Relaxed point defects in Ga3AlN4 (Cm)

Each is one defect in a periodic cell, named by the atoms that it adds and removes. Nearby atoms may have rearranged, and its site needn't be the most stable one. Unless it was free, the lattice is the bulk crystal's, which may come from another functional.

Cu in place of one Ga atom (Al9CuGa26N36, charge -2), loosely relaxed in r2SCAN:
72
Lattice="0 -9.4907 0 9.0704 0 4.8358 -8.3997 -4.7454 4.8317" pbc="T T T"
Ga 0.031 -9.49 0.028
Ga 0.003 -6.329 0.002
Ga 0.003 -3.16 0.001
N -1.482 -9.489 1.265
N -1.469 -6.318 1.267
N -1.469 -3.17 1.267
Ga 4.497 -9.49 2.407
Ga -1.276 -7.915 2.405
Ga -1.283 -4.743 2.4
Ga -1.275 -1.572 2.404
Ga -4.419 -11.073 2.806
Cu 1.442 -9.493 2.817
Ga -4.42 -7.913 2.806
Ga 1.385 -6.367 2.816
Ga -4.429 -4.747 2.815
Ga 1.385 -3.128 2.816
N -5.413 -12.644 3.34
N -5.427 -9.493 3.348
N 6.236 -9.493 3.35
N -5.414 -6.341 3.339
N 0.339 -7.829 3.378
N 6.218 -6.326 3.356
N 0.412 -4.748 3.35
N 6.218 -3.168 3.356
N 0.34 -1.667 3.378
N -2.718 -11.068 3.727
N -2.719 -7.912 3.727
N 3.116 -6.324 3.728
N -2.705 -4.745 3.724
N 3.115 -3.165 3.727
N 3.224 -9.49 3.786
Ga -2.568 -12.648 4.833
Ga 3.247 -11.055 4.818
Ga -2.571 -9.49 4.83
Ga 3.245 -7.925 4.819
Ga -2.568 -6.332 4.832
Ga 3.241 -4.745 4.826
Al -5.731 -12.677 5.229
Al 0.114 -11.072 5.191
Al -5.722 -9.491 5.22
Al 5.914 -9.492 5.213
Al 0.112 -7.914 5.191
Al -5.731 -6.307 5.228
Al 5.928 -6.329 5.228
Al 0.104 -4.747 5.213
Al 5.927 -3.165 5.228
N -6.621 -4.746 5.582
N -6.643 -11.069 5.708
N -0.828 -9.494 5.727
N -6.645 -7.915 5.707
N 5.01 -7.899 5.73
N -0.828 -6.325 5.733
N 4.995 -4.747 5.718
N -0.829 -3.169 5.735
N 5.01 -1.595 5.73
N -4.035 -12.65 6.104
N 1.782 -11.078 6.113
N -4.042 -9.49 6.11
N 1.781 -7.903 6.114
N -4.036 -6.329 6.103
N 1.782 -4.745 6.114
Ga -3.888 -11.078 7.229
Ga 1.942 -9.491 7.217
Ga -3.888 -7.901 7.228
Ga 1.943 -6.329 7.239
Ga 1.944 -3.162 7.239
Ga -1.178 -9.491 7.643
Ga -1.177 -6.324 7.649
Ga -1.176 -12.661 7.65
N 0.532 -12.647 8.558
N 0.539 -9.491 8.555
N 0.531 -6.332 8.559

Cu in place of one Ga atom (Al9CuGa26N36, atomic moments summing to 1.7 μB), relaxed in r2SCAN:
72
Lattice="0 -9.4907 0 9.0704 0 4.8358 -8.3997 -4.7454 4.8317" pbc="T T T"
Ga 0.001 -6.332 0.001
N -1.46 -9.487 1.269
N -1.461 -6.333 1.284
N -1.462 -3.158 1.281
Ga -1.296 -11.059 2.392
Ga -1.295 -7.919 2.404
Ga -1.303 -4.744 2.396
Ga -4.42 -11.071 2.805
Cu 1.39 -9.466 2.756
Ga -4.421 -7.918 2.805
Ga 1.407 -6.339 2.812
Ga -4.422 -4.749 2.808
Ga 1.413 -3.153 2.802
N -5.414 -12.652 3.337
N 6.207 -9.49 3.348
N -5.411 -6.34 3.334
N 0.397 -11.075 3.373
N -5.419 -9.496 3.356
N 0.388 -7.898 3.4
N 6.224 -6.331 3.359
N 0.403 -4.742 3.351
N 6.223 -3.164 3.358
N -2.703 -11.068 3.723
N 3.107 -9.486 3.723
N -2.707 -7.912 3.726
N 3.115 -6.326 3.729
N -2.706 -4.744 3.725
N 3.118 -3.162 3.726
Ga 3.233 -11.074 4.832
Ga -2.577 -9.49 4.837
Ga -8.398 -7.908 4.83
Ga 3.229 -7.906 4.838
Ga -2.569 -6.327 4.829
Ga -8.379 -4.75 4.829
Ga 3.25 -4.744 4.834
Ga -2.569 -3.161 4.827
Al -5.711 -12.663 5.209
Al 0.108 -11.056 5.238
Al -5.718 -9.499 5.224
Al 5.93 -9.49 5.219
Al 0.101 -7.911 5.248
Al -5.71 -6.335 5.203
Al 5.928 -6.333 5.226
Al 0.108 -4.744 5.224
Al 5.927 -3.162 5.224
N -6.648 -11.084 5.717
N -0.833 -9.489 5.734
N -6.646 -7.914 5.711
N 4.994 -7.917 5.712
N -0.826 -6.321 5.727
N -6.614 -4.763 5.65
N 5.003 -4.747 5.716
N -0.821 -3.16 5.717
N 4.995 -1.577 5.711
N -4.036 -12.649 6.102
N 1.783 -11.069 6.12
N -4.042 -9.493 6.114
N 1.78 -7.911 6.125
N -4.037 -6.334 6.101
N 1.785 -4.746 6.111
Ga -3.878 -11.075 7.23
Ga 1.946 -9.491 7.241
Ga -3.877 -7.908 7.228
Ga 1.947 -6.326 7.234
Ga -3.897 -4.747 7.206
Ga 1.946 -3.165 7.231
Ga -1.18 -12.656 7.645
Ga -1.184 -6.325 7.649
Ga -1.181 -9.493 7.656
N 0.537 -12.656 8.558
N 0.536 -9.493 8.566
N 0.534 -6.33 8.557

Cu in place of one Ga atom (Al9CuGa26N36, charge +2, atomic moments summing to 1.7 μB), loosely relaxed in r2SCAN:
72
Lattice="0 -9.4907 0 9.0704 0 4.8358 -8.3997 -4.7454 4.8317" pbc="T T T"
Cu -0.005 -9.481 0.002
Ga 0.002 -6.317 0.026
Ga 0.004 -3.178 0.031
N -1.46 -9.491 1.274
N -1.465 -6.325 1.28
N -1.465 -3.166 1.281
Ga -1.288 -7.893 2.407
Ga -1.298 -4.75 2.409
Ga -1.289 -1.607 2.406
Ga -4.424 -11.066 2.803
Ga 1.382 -9.489 2.823
Ga -4.421 -7.915 2.804
Ga 1.404 -6.321 2.816
Ga -4.417 -4.746 2.806
Ga 1.405 -3.165 2.816
N -5.418 -12.654 3.344
N 6.211 -9.49 3.342
N -5.416 -6.329 3.344
N 0.401 -11.075 3.356
N -5.419 -9.491 3.353
N 0.404 -7.904 3.357
N 6.23 -6.329 3.355
N 0.403 -4.744 3.356
N 6.229 -3.159 3.354
N -2.708 -11.066 3.718
N 3.105 -9.487 3.722
N -2.707 -7.911 3.72
N 3.117 -6.325 3.728
N -2.708 -4.745 3.727
N 3.117 -3.161 3.728
Ga -2.572 -9.492 4.838
Ga 3.249 -7.907 4.837
Ga -2.575 -6.329 4.834
Ga 3.258 -4.747 4.834
Ga -2.575 -3.17 4.833
Ga 3.25 -1.587 4.834
Al -5.723 -12.63 5.204
Al 0.1 -11.069 5.229
Al -5.714 -9.49 5.221
Al 5.912 -9.488 5.203
Al 0.102 -7.908 5.228
Al -5.723 -6.347 5.203
Al 5.927 -6.325 5.224
Al 0.105 -4.744 5.223
Al 5.927 -3.163 5.224
N -6.653 -11.067 5.719
N -0.825 -9.489 5.718
N -6.652 -7.913 5.72
N 5.001 -7.911 5.717
N -0.824 -6.325 5.724
N -6.65 -4.746 5.713
N 5.001 -4.745 5.718
N -0.826 -3.164 5.72
N 4.999 -1.579 5.717
N -4.051 -12.653 6.103
N 1.781 -11.073 6.122
N -4.036 -9.49 6.113
N 1.78 -7.906 6.123
N -4.051 -6.326 6.103
N 1.785 -4.745 6.11
Ga -3.879 -11.076 7.232
Ga 1.953 -9.492 7.239
Ga -3.879 -7.91 7.23
Ga 1.969 -6.318 7.224
Ga -3.888 -4.75 7.222
Ga 1.967 -3.177 7.222
Ga -1.2 -12.661 7.634
Ga -1.182 -9.49 7.637
Ga -1.198 -6.317 7.637
N 0.535 -12.66 8.566
N 0.534 -9.487 8.556
N 0.54 -6.315 8.571

Cu in place of one Ga atom (Al9CuGa26N36, charge -1, atomic moments summing to 0.9 μB), loosely relaxed in r2SCAN:
72
Lattice="0 -9.4907 0 9.0704 0 4.8358 -8.3997 -4.7454 4.8317" pbc="T T T"
Ga 0.003 -6.331 0.005
Ga 0 -3.163 0.002
N -1.458 -9.49 1.279
N -1.464 -6.33 1.281
N -1.474 -3.167 1.269
Ga -1.266 -7.916 2.416
Ga -1.292 -4.744 2.398
Ga -1.28 -1.585 2.406
Ga -4.424 -11.072 2.8
Cu 1.414 -9.485 2.8
Ga -4.417 -7.916 2.806
Ga 1.396 -6.345 2.816
Ga -4.425 -4.747 2.812
Ga 1.384 -3.151 2.81
N -5.416 -12.647 3.335
N -5.423 -9.494 3.348
N -5.411 -6.341 3.336
N 6.216 -9.493 3.357
N 0.392 -7.856 3.397
N 6.222 -6.328 3.36
N 0.404 -4.753 3.353
N 6.219 -3.167 3.355
N 0.365 -1.65 3.375
N -2.716 -11.069 3.72
N 3.142 -9.464 3.735
N -2.706 -7.911 3.725
N 3.12 -6.316 3.726
N -2.706 -4.744 3.724
N 3.113 -3.16 3.721
Ga 3.224 -11.055 4.812
Ga -2.57 -9.492 4.829
Ga 3.241 -7.9 4.828
Ga -2.568 -6.328 4.831
Ga -8.367 -4.75 4.847
Ga 3.244 -4.737 4.829
Ga -2.568 -3.158 4.829
Al -5.721 -12.669 5.217
Al 0.102 -11.078 5.204
Al -5.719 -9.496 5.22
Al 5.936 -9.49 5.226
Al 0.108 -7.911 5.223
Al -5.72 -6.326 5.213
Al 5.93 -6.33 5.23
Al 0.104 -4.747 5.218
Al 5.921 -3.161 5.222
N -6.606 -4.756 5.628
N -6.644 -11.077 5.712
N -0.828 -9.495 5.728
N -6.645 -7.918 5.708
N 5.003 -7.91 5.719
N -0.829 -6.324 5.734
N 4.997 -4.746 5.718
N -0.831 -3.173 5.736
N 4.991 -1.577 5.708
N -4.035 -12.646 6.101
N 1.776 -11.072 6.112
N -4.039 -9.49 6.107
N 1.783 -7.906 6.12
N -4.036 -6.329 6.103
N 1.783 -4.745 6.113
Ga -3.88 -11.072 7.227
Ga 1.941 -9.492 7.228
Ga -3.884 -7.905 7.225
Ga 1.945 -6.327 7.236
Ga -3.897 -4.739 7.219
Ga 1.942 -3.161 7.231
Ga -1.178 -9.493 7.647
Ga -1.179 -12.66 7.653
Ga -1.182 -6.324 7.652
N 0.537 -12.655 8.562
N 0.537 -9.493 8.562
N 0.533 -6.331 8.559

Cu in place of one Ga atom (Al9CuGa26N36, charge +1, atomic moments summing to 2.5 μB), relaxed in r2SCAN:
72
Lattice="0 -9.4907 0 9.0704 0 4.8358 -8.3997 -4.7454 4.8317" pbc="T T T"
Cu -0.001 -9.481 0.003
Ga 0.002 -6.313 0.021
Ga 0.002 -3.173 0.025
N -1.466 -9.492 1.281
N -1.465 -6.324 1.278
N -1.466 -3.166 1.279
Ga -1.291 -7.891 2.402
Ga -1.301 -4.745 2.404
Ga -1.292 -1.6 2.402
Ga -4.425 -11.069 2.808
Ga 1.386 -9.492 2.824
Ga -4.423 -7.916 2.808
Ga 1.405 -6.323 2.818
Ga -4.419 -4.748 2.81
Ga 1.405 -3.167 2.817
N -5.42 -12.656 3.347
N 6.214 -9.491 3.346
N -5.418 -6.331 3.347
N 0.402 -11.077 3.355
N -5.421 -9.492 3.354
N 0.404 -7.906 3.356
N 6.229 -6.33 3.356
N 0.402 -4.746 3.354
N 6.228 -3.161 3.356
N -2.708 -11.068 3.72
N 3.11 -9.489 3.725
N -2.706 -7.911 3.721
N 3.119 -6.326 3.73
N -2.707 -4.745 3.728
N 3.118 -3.162 3.729
Ga -2.574 -9.489 4.835
Ga 3.249 -7.904 4.834
Ga -2.576 -6.326 4.831
Ga 3.255 -4.743 4.832
Ga -2.576 -3.165 4.83
Ga 3.249 -1.584 4.832
Al -5.722 -12.635 5.206
Al 0.101 -11.071 5.227
Al -5.714 -9.492 5.222
Al 5.914 -9.491 5.207
Al 0.102 -7.91 5.227
Al -5.722 -6.349 5.206
Al 5.927 -6.326 5.225
Al 0.104 -4.746 5.221
Al 5.926 -3.166 5.225
N -6.652 -11.069 5.72
N -0.825 -9.491 5.719
N -6.651 -7.915 5.72
N 5.002 -7.912 5.72
N -0.824 -6.327 5.724
N -6.643 -4.749 5.717
N 5 -4.747 5.72
N -0.825 -3.165 5.721
N 5 -1.58 5.72
N -4.049 -12.653 6.104
N 1.78 -11.072 6.119
N -4.037 -9.489 6.112
N 1.78 -7.906 6.12
N -4.049 -6.326 6.105
N 1.782 -4.744 6.109
Ga -3.88 -11.071 7.229
Ga 1.95 -9.489 7.234
Ga -3.881 -7.907 7.228
Ga 1.966 -6.315 7.22
Ga -3.887 -4.745 7.221
Ga 1.964 -3.171 7.217
Ga -1.196 -12.661 7.638
Ga -1.182 -9.49 7.64
Ga -1.196 -6.319 7.64
N 0.54 -12.651 8.561
N 0.536 -9.487 8.556
N 0.542 -6.323 8.568

Cu in place of one Ga atom (Al9CuGa26N36, charge +4), loosely relaxed in r2SCAN:
72
Lattice="0 -9.4907 0 9.0704 0 4.8358 -8.3997 -4.7454 4.8317" pbc="T T T"
Ga -0.028 -6.292 0.021
Ga -0.028 -3.197 0.023
N -1.421 -9.488 1.328
N -1.478 -6.315 1.291
N -1.478 -3.173 1.291
Ga -1.341 -7.853 2.421
Ga -1.318 -4.744 2.423
Ga -1.345 -1.634 2.42
Ga 1.039 -9.493 2.618
Ga 1.378 -6.311 2.801
Ga -4.442 -4.747 2.816
Ga 1.378 -3.182 2.801
Ga -4.447 -11.079 2.896
Ga -4.445 -7.906 2.896
N -5.461 -12.659 3.33
N 4.962 -9.5 3.31
N -5.461 -6.326 3.33
N 0.401 -11.086 3.357
N -5.439 -9.492 3.376
N 0.405 -7.9 3.357
N 6.193 -6.339 3.369
N 0.39 -4.747 3.364
N 6.194 -3.157 3.368
N 6.162 -9.492 3.498
N -2.718 -11.066 3.738
N -2.713 -7.917 3.738
N 3.099 -6.341 3.721
N -2.734 -4.746 3.736
N 3.101 -3.145 3.72
Ga -2.597 -6.328 4.822
Ga 3.238 -4.743 4.839
Ga -2.598 -3.165 4.823
Ga -2.597 -9.491 4.852
Ga 3.273 -7.642 5.045
Ga 3.276 -1.838 5.039
Al -5.786 -12.575 5.167
Al 0.092 -11.049 5.21
Al -5.74 -9.492 5.243
Al 0.091 -7.935 5.209
Al -5.786 -6.412 5.166
Al 5.94 -6.304 5.246
Al 0.094 -4.747 5.217
Al 5.94 -3.188 5.246
Al 5.91 -9.489 5.502
N -6.702 -11.053 5.722
N -0.84 -9.493 5.726
N -6.702 -7.933 5.723
N -0.84 -6.332 5.709
N -6.603 -4.748 5.716
N 4.976 -4.746 5.717
N -0.84 -3.163 5.709
N 4.994 -7.896 5.775
N 4.996 -1.594 5.776
N -4.11 -12.509 6.012
N -4.11 -6.475 6.008
N 1.769 -11.05 6.106
N -4.062 -9.49 6.125
N 1.764 -7.927 6.109
N 1.764 -4.744 6.102
Cu -4.348 -4.748 6.664
Ga -3.898 -11.057 7.222
Ga -3.898 -7.925 7.221
Ga 1.927 -6.3 7.235
Ga 1.928 -3.185 7.234
Ga 1.94 -9.489 7.269
Ga -1.08 -12.457 7.569
Ga -1.2 -9.493 7.639
Ga -1.077 -6.532 7.569
N 0.502 -9.489 8.548
N 0.52 -12.647 8.563
N 0.52 -6.332 8.566
Ga 0.618 -4.743 9.62

Cu in place of one Ga atom (Al9CuGa26N36, charge +3, atomic moments summing to 0.7 μB), loosely relaxed in r2SCAN:
72
Lattice="0 -9.4907 0 9.0704 0 4.8358 -8.3997 -4.7454 4.8317" pbc="T T T"
N -1.411 -9.488 1.323
N -1.476 -6.311 1.292
N -1.477 -3.178 1.291
Ga -1.343 -7.856 2.415
Ga -1.32 -4.744 2.429
Ga -1.348 -1.631 2.414
Ga 1.038 -9.493 2.614
Ga 1.378 -6.311 2.806
Ga -4.444 -4.747 2.828
Ga 1.377 -3.182 2.806
Ga -4.438 -11.078 2.886
Ga -4.435 -7.907 2.886
N -5.465 -12.654 3.328
N -5.466 -6.332 3.327
N 0.398 -11.084 3.361
N -5.434 -9.493 3.375
N 4.889 -9.497 3.351
N 0.403 -7.902 3.362
N 6.196 -6.324 3.375
N 0.387 -4.747 3.372
N 6.196 -3.171 3.375
N 6.204 -9.496 3.465
N -2.713 -11.065 3.742
N -2.708 -7.918 3.741
N 3.099 -6.337 3.723
N -2.734 -4.745 3.747
N 3.099 -3.148 3.721
Ga -2.592 -12.651 4.839
Ga -2.591 -6.331 4.837
Ga 9.037 -6.298 4.843
Ga 3.233 -4.741 4.844
Ga 9.036 -3.191 4.843
Ga -2.593 -9.491 4.857
Ga 3.307 -7.674 5.013
Ga 3.311 -1.807 5.006
Al -5.78 -12.564 5.168
Al 0.09 -11.06 5.227
Al -5.738 -9.493 5.243
Al 0.089 -7.925 5.227
Al -5.781 -6.422 5.166
Al 5.939 -6.298 5.246
Al 0.086 -4.747 5.231
Al 5.939 -3.194 5.245
Al 5.937 -9.491 5.409
N -6.706 -11.05 5.723
N -0.834 -9.493 5.725
N -6.707 -7.937 5.723
N -0.841 -6.332 5.728
N -6.599 -4.748 5.709
N 4.968 -4.746 5.73
N -0.841 -3.163 5.73
N 5.017 -7.897 5.783
N 5.018 -1.595 5.784
N -4.112 -12.492 6.023
N -4.112 -6.493 6.017
N 1.79 -11.044 6.088
N -4.061 -9.491 6.126
N 1.786 -7.931 6.092
N 1.765 -4.743 6.104
Cu -4.339 -4.749 6.611
Ga -3.888 -11.052 7.231
Ga -3.888 -7.93 7.229
Ga 1.913 -6.31 7.229
Ga 1.915 -3.175 7.227
Ga 1.947 -9.489 7.258
Ga -1.169 -12.558 7.619
Ga -1.196 -9.493 7.64
Ga -1.168 -6.429 7.619
N 0.513 -9.49 8.541
N 0.511 -12.642 8.556
N 0.511 -6.336 8.559
Ga 0.635 -4.743 9.607

Ni in place of one Al atom (Al8Ga27N36Ni, charge -1, atomic moments summing to 1.8 μB), relaxed in r2SCAN:
72
Lattice="0 -9.4907 0 9.0704 0 4.8358 -8.3997 -4.7454 4.8317" pbc="T T T"
Ga 0.003 -6.326 0.002
Ga 0.002 -3.162 0.002
N -1.459 -9.49 1.275
N -1.465 -6.329 1.278
N -1.465 -3.159 1.277
Ga -1.296 -7.907 2.398
Ga -1.288 -4.744 2.409
Ga -1.297 -1.582 2.398
Ga -4.424 -11.073 2.812
Ga 1.405 -9.491 2.809
Ga -4.424 -7.913 2.812
Ga 1.398 -6.317 2.82
Ga -4.421 -4.747 2.819
Ga 1.396 -3.175 2.819
N 0.42 -4.746 3.283
N -5.414 -12.651 3.358
N 0.409 -11.069 3.351
N -5.424 -9.493 3.353
N 6.229 -9.493 3.355
N 0.409 -7.915 3.351
N -5.413 -6.335 3.359
N 6.214 -6.319 3.372
N 6.213 -3.175 3.372
N -2.712 -11.063 3.714
N 3.12 -9.489 3.727
N -2.711 -7.916 3.714
N 3.119 -6.326 3.728
N -2.703 -4.744 3.736
N 3.118 -3.162 3.729
Ga -2.562 -12.64 4.84
Ga -2.56 -9.489 4.832
Ga 3.25 -7.905 4.834
Ga -2.562 -6.338 4.839
Ga 3.242 -4.744 4.845
Ga 3.25 -1.583 4.834
Al -5.715 -12.654 5.22
Al 0.109 -11.069 5.225
Al -5.717 -9.492 5.223
Al 5.935 -9.492 5.221
Al 0.111 -7.917 5.225
Al -5.715 -6.329 5.22
Al 5.929 -6.325 5.233
Al 5.928 -3.168 5.233
Ni 0.053 -4.749 5.255
N -6.641 -11.077 5.708
N -0.816 -9.493 5.718
N -6.642 -7.906 5.708
N 5.001 -7.914 5.72
N -6.646 -4.747 5.713
N 5.009 -4.747 5.731
N 5 -1.58 5.72
N -0.876 -12.533 5.753
N -0.876 -6.453 5.753
N -4.045 -12.652 6.113
N 1.791 -11.067 6.113
N -4.035 -9.49 6.107
N 1.792 -7.914 6.113
N -4.045 -6.327 6.113
N 1.849 -4.746 6.147
Ga -3.877 -11.071 7.232
Ga 1.944 -9.492 7.232
Ga -3.878 -7.908 7.232
Ga 1.947 -6.32 7.222
Ga -3.873 -4.744 7.227
Ga 1.946 -3.172 7.221
Ga -1.175 -12.642 7.642
Ga -1.181 -9.492 7.64
Ga -1.175 -6.343 7.642
N 0.541 -12.65 8.562
N 0.537 -9.49 8.56
N 0.541 -6.329 8.561
Ga 0.674 -4.744 9.659

Ni in place of one Al atom (Al8Ga27N36Ni, charge +1, atomic moments summing to 1.8 μB), loosely relaxed in r2SCAN:
72
Lattice="0 -9.4907 0 9.0704 0 4.8358 -8.3997 -4.7454 4.8317" pbc="T T T"
Ga 0.008 -9.488 0.006
Ga -0.001 -6.32 0.008
Ga 0 -3.168 0.006
N -1.46 -9.49 1.275
N -1.469 -6.326 1.28
N -1.469 -3.162 1.278
Ga -1.302 -7.912 2.393
Ga -1.33 -4.745 2.384
Ga -1.304 -1.577 2.394
Ga -4.423 -11.071 2.81
Ga 1.409 -9.492 2.805
Ga -4.419 -7.916 2.811
Ga 1.4 -6.351 2.82
Ga -4.435 -4.745 2.811
Ga 1.4 -3.142 2.823
N 6.23 -9.491 3.35
N 0.379 -4.749 3.348
N 6.227 -3.162 3.348
N -5.426 -12.654 3.351
N 0.401 -11.067 3.351
N -5.418 -9.493 3.361
N 0.403 -7.919 3.352
N -5.421 -6.333 3.355
N 6.227 -6.327 3.351
N -2.706 -11.071 3.725
N 3.119 -9.491 3.727
N -2.702 -7.911 3.726
N 3.112 -6.331 3.729
N -2.717 -4.746 3.723
N 3.111 -3.163 3.733
Ga 3.254 -11.067 4.839
Ga -2.575 -9.491 4.835
Ga 3.258 -7.913 4.839
Ga -2.578 -6.326 4.815
Ga 3.25 -4.749 4.815
Ga -2.582 -3.164 4.816
Al -5.717 -12.655 5.223
Al 0.125 -11.054 5.214
Al -5.715 -9.493 5.23
Al 5.933 -9.491 5.225
Al 0.133 -7.931 5.215
Al -5.715 -6.327 5.227
Al 5.927 -6.333 5.223
Ni 0.109 -4.748 5.232
Al 5.925 -3.155 5.224
N -6.65 -11.072 5.728
N -0.823 -9.49 5.721
N -6.652 -7.914 5.732
N 5.003 -7.912 5.721
N -0.811 -6.347 5.717
N -6.641 -4.747 5.717
N 4.987 -4.746 5.716
N -0.819 -3.144 5.716
N 5 -1.579 5.72
N -4.032 -12.655 6.11
N 1.787 -11.067 6.113
N -4.038 -9.491 6.113
N 1.793 -7.913 6.116
N -4.028 -6.328 6.112
N 1.776 -4.746 6.146
Ga 1.936 -12.629 7.249
Ga -3.875 -11.07 7.225
Ga 1.952 -9.491 7.241
Ga -3.876 -7.912 7.225
Ga 1.944 -6.351 7.249
Ga -3.875 -4.744 7.23
Ga -1.17 -9.491 7.646
Ga -1.169 -12.656 7.661
Ga -1.166 -6.319 7.665
N 0.537 -12.649 8.572
N 0.541 -9.49 8.564
N 0.541 -6.328 8.571

Ni in place of one Al atom (Al8Ga27N36Ni, charge +3), relaxed in r2SCAN:
72
Lattice="0 -9.4907 0 9.0704 0 4.8358 -8.3997 -4.7454 4.8317" pbc="T T T"
Ga 0.013 -9.48 0.011
Ga 0.004 -6.309 0.005
Ga 0.007 -3.17 0.006
N -1.455 -9.477 1.276
N -1.454 -6.311 1.289
N -1.452 -3.156 1.287
Ga -1.295 -11.053 2.389
Ga -1.297 -7.902 2.394
Ga -1.342 -4.735 2.388
Ga -4.419 -11.064 2.801
Ga 1.421 -9.474 2.802
Ga -4.416 -7.91 2.804
Ga 1.434 -6.364 2.815
Ga -4.438 -4.741 2.791
Ga 1.437 -3.093 2.809
N -5.429 -12.655 3.336
N 0.408 -11.053 3.34
N -5.43 -6.32 3.341
N 6.237 -6.324 3.337
N 6.238 -3.157 3.338
N -5.408 -9.485 3.357
N 6.225 -9.482 3.351
N 0.406 -7.897 3.352
N 0.408 -4.712 3.423
N -2.694 -11.064 3.727
N 3.124 -9.48 3.728
N -2.693 -7.896 3.732
N 3.128 -6.328 3.723
N -2.724 -4.739 3.713
N 3.127 -3.148 3.726
Ga 3.27 -11.056 4.838
Ga -2.577 -9.483 4.837
Ga 3.27 -7.907 4.84
Ga -2.607 -6.312 4.807
Ga 3.282 -4.741 4.777
Ga -2.617 -3.165 4.797
Al -5.722 -12.648 5.218
Al 0.148 -11.037 5.19
Al -5.706 -9.484 5.227
Al 5.936 -9.479 5.233
Al 0.152 -7.933 5.206
Al -5.718 -6.311 5.223
Al 5.937 -6.328 5.219
Ni 0.108 -4.743 5.231
Al 5.936 -3.146 5.222
N -6.65 -11.058 5.732
N -0.822 -9.486 5.717
N -6.649 -7.906 5.729
N 5.011 -7.899 5.723
N -0.8 -6.283 5.725
N -6.64 -4.735 5.718
N 4.99 -4.738 5.703
N -0.811 -3.194 5.683
N 5.012 -1.573 5.72
N -4.029 -12.649 6.103
N 1.792 -11.065 6.105
N -4.031 -9.484 6.111
N 1.798 -7.912 6.113
N -4.028 -6.318 6.11
N 1.734 -4.759 6.071
Ga -3.879 -14.227 7.229
Ga 1.932 -12.605 7.249
Ga -3.866 -11.064 7.211
Ga 1.958 -9.492 7.249
Ga -3.864 -7.907 7.212
Ga 1.936 -6.381 7.26
Ga -1.157 -9.487 7.645
Ga -1.173 -12.663 7.681
Ga -1.173 -6.305 7.699
N 0.538 -12.646 8.56
N 0.548 -9.483 8.561
N 0.542 -6.318 8.571

Ni in place of one Al atom (Al8Ga27N36Ni, charge -3), loosely relaxed in r2SCAN:
72
Lattice="0 -9.4907 0 9.0704 0 4.8358 -8.3997 -4.7454 4.8317" pbc="T T T"
Ga 0.004 -6.314 0.044
Ga 0.004 -3.156 0.043
N -1.519 -6.345 1.247
N -1.518 -3.126 1.247
N -1.465 -9.481 1.274
Ga -1.303 -7.893 2.393
Ga -1.399 -4.735 2.351
Ga -1.303 -1.579 2.393
Ga -4.415 -11.06 2.827
Ga 1.396 -9.484 2.807
Ga -4.415 -7.906 2.827
Ga -4.48 -4.739 2.791
Ga 1.374 -6.282 2.914
Ga 1.374 -3.197 2.907
N 0.312 -4.738 3.029
N 0.398 -11.047 3.34
N 0.395 -7.925 3.343
N -5.406 -12.618 3.383
N -5.422 -9.484 3.369
N 6.228 -9.485 3.366
N -5.407 -6.35 3.382
N 6.229 -6.313 3.358
N 6.226 -3.167 3.357
N -2.704 -11.057 3.718
N 3.112 -9.48 3.729
N -2.704 -7.905 3.719
N 3.171 -6.348 3.706
N -2.763 -4.736 3.71
N 3.166 -3.125 3.706
Ga 3.244 -11.066 4.836
Ga -2.532 -9.482 4.833
Ga 3.245 -7.896 4.837
Ga -2.52 -6.294 4.839
Ga 3.113 -4.736 4.82
Ga -2.521 -3.175 4.839
Ni 0.617 -4.74 4.922
Al -5.704 -12.639 5.236
Al 0.115 -11.114 5.222
Al -5.726 -9.483 5.248
Al 5.934 -9.484 5.221
Al 0.114 -7.857 5.224
Al -5.705 -6.327 5.235
Al 5.889 -6.317 5.203
Al 5.888 -3.162 5.203
N -0.866 -12.567 5.741
N -6.632 -11.079 5.733
N -0.786 -9.487 5.715
N -6.631 -7.888 5.73
N 4.991 -7.916 5.726
N -0.871 -6.412 5.748
N -6.64 -4.737 5.71
N 4.978 -4.74 5.705
N 4.99 -1.563 5.726
N -4.032 -12.658 6.106
N 1.796 -11.051 6.127
N -4.022 -9.482 6.097
N 1.796 -7.908 6.127
N -4.033 -6.307 6.106
N 1.951 -4.732 6.324
Ga -3.85 -11.074 7.213
Ga 1.945 -9.481 7.244
Ga -3.853 -7.891 7.213
Ga -3.868 -4.737 7.232
Ga 1.94 -12.627 7.267
Ga 1.94 -6.329 7.264
Ga -1.157 -12.651 7.599
Ga -1.163 -9.485 7.636
Ga -1.159 -6.32 7.601
N 0.529 -12.627 8.591
N 0.547 -9.481 8.584
N 0.529 -6.334 8.589
Ga 0.674 -14.227 9.657
